Relaxed crystal structures

NbS2Cl2 (C2/c), relaxed in r2SCAN+rVV10:
{"group": "C2/c", "cell": {"a": 10.956, "b": 6.361, "c": 13.576, "beta": 110.34}, "sites": [["Nb", "8f", 0.3151, 0.4441, 0.0002], ["S", "8f", 0.3327, 0.2351, 0.1598], ["S", "8f", 0.4239, 0.1066, 0.0689], ["Cl", "8f", 0.2474, 0.715, 0.1132], ["Cl", "8f", 0.0405, 0.0962, 0.1135]]}

NbO2Br2 (P-1), relaxed in r2SCAN+rVV10:
{"group": "P-1", "cell": {"a": 3.885, "b": 3.697, "c": 14.192, "alpha": 83.14, "beta": 90, "gamma": 90.62}, "sites": [["Nb", "2i", 0.0379, 0.2038, 0.1006], ["O", "2i", 0.9878, 0.7289, 0.0462], ["O", "2i", 0.4984, 0.2028, 0.1118], ["Br", "2i", -0.0116, 0.6424, 0.2464], ["Br", "2i", 0.3908, 0.9169, 0.4303]]}

NbS2Cl2 (Cmce), relaxed in r2SCAN+rVV10:
{"group": "Cmce", "cell": {"a": 11.1, "b": 6.255, "c": 12.569}, "sites": [["Nb", "8d", 0.129, 0, 0], ["S", "8f", 0, 0.0267, 0.1621], ["S", "8f", 0, 0.2906, 0.0704], ["Cl", "16g", 0.2066, 0.6886, 0.1141]]}

NbS2Cl2 (Cc), relaxed in r2SCAN+rVV10:
{"group": "Cc", "cell": {"a": 10.961, "b": 6.36, "c": 13.26, "beta": 101.9}, "sites": [["Nb", "4a", 0.935, 0.3868, 0], ["Nb", "4a", 0.0642, 0.9981, -0.0001], ["S", "4a", 0.0255, 0.1794, 0.1562], ["S", "4a", 0.9726, 0.2051, 0.8432], ["S", "4a", 0.8725, 0.0498, 0.0685], ["S", "4a", 0.126, 0.3346, 0.9302], ["Cl", "4a", 0.0807, 0.656, 0.1109], ["Cl", "4a", 0.9189, 0.7279, 0.8892], ["Cl", "4a", 0.2856, 0.0386, 0.1115], ["Cl", "4a", 0.7142, 0.3458, 0.8896]]}

NbS2F2 (P-1), relaxed in r2SCAN:
{"group": "P-1", "cell": {"a": 5.347, "b": 5.865, "c": 7.033, "alpha": 64.76, "beta": 70.22, "gamma": 62.84}, "sites": [["Nb", "2i", 0.8628, 0.2751, -0.0001], ["S", "2i", 0.9087, 0.8667, 0.3249], ["S", "2i", 0.28, 0.9263, 0.1769], ["F", "2i", 0.4377, 0.3559, 0.1709], ["F", "2i", 0.8636, 0.5033, 0.171]]}

NbS2F2 (P-1), relaxed in r2SCAN+rVV10:
{"group": "P-1", "cell": {"a": 5.3, "b": 5.855, "c": 6.778, "alpha": 63.8, "beta": 70.14, "gamma": 62.99}, "sites": [["Nb", "2i", 0.8634, 0.2746, -0.0001], ["S", "2i", 0.908, 0.8588, 0.3391], ["S", "2i", 0.2834, 0.9199, 0.1865], ["F", "2i", 0.4372, 0.3517, 0.1784], ["F", "2i", 0.8624, 0.4991, 0.1785]]}
